Relaxed crystal structures

HgBr2 (P42/mnm), relaxed in r2SCAN+rVV10:
{"group": "P4_2/mnm", "cell": {"a": 5.847, "c": 5.649}, "sites": [["Hg", "2a", 0, 0, 0], ["Br", "4f", 0.2961, 0.2961, 0]]}

RuSe2 (Pnnm), relaxed in r2SCAN+rVV10:
{"group": "Pnnm", "cell": {"a": 4.883, "b": 5.967, "c": 3.75}, "sites": [["Ru", "2a", 0, 0, 0], ["Se", "4g", 0.2089, 0.3738, 0]]}

OsSe2 (Pnnm), relaxed in r2SCAN+rVV10:
{"group": "Pnnm", "cell": {"a": 4.869, "b": 5.968, "c": 3.793}, "sites": [["Os", "2a", 0, 0, 0], ["Se", "4g", 0.2147, 0.3719, 0]]}

PtBr2 (Pnnm), relaxed in r2SCAN+rVV10:
{"group": "Pnnm", "cell": {"a": 3.907, "b": 11.23, "c": 3.597}, "sites": [["Pt", "2a", 0, 0, 0], ["Br", "4g", 0.3363, 0.3644, 0]]}

PdBr2 (Pnnm), relaxed in r2SCAN+rVV10:
{"group": "Pnnm", "cell": {"a": 3.914, "b": 11.371, "c": 3.552}, "sites": [["Pd", "2a", 0, 0, 0], ["Br", "4g", 0.323, 0.365, 0]]}

PdBr2 (Pnnm), relaxed in HSE06+D3:
{"group": "Pnnm", "cell": {"a": 3.914, "b": 11.277, "c": 3.528}, "sites": [["Pd", "2a", 0, 0, 0], ["Br", "4g", 0.3278, 0.3647, 0]]}
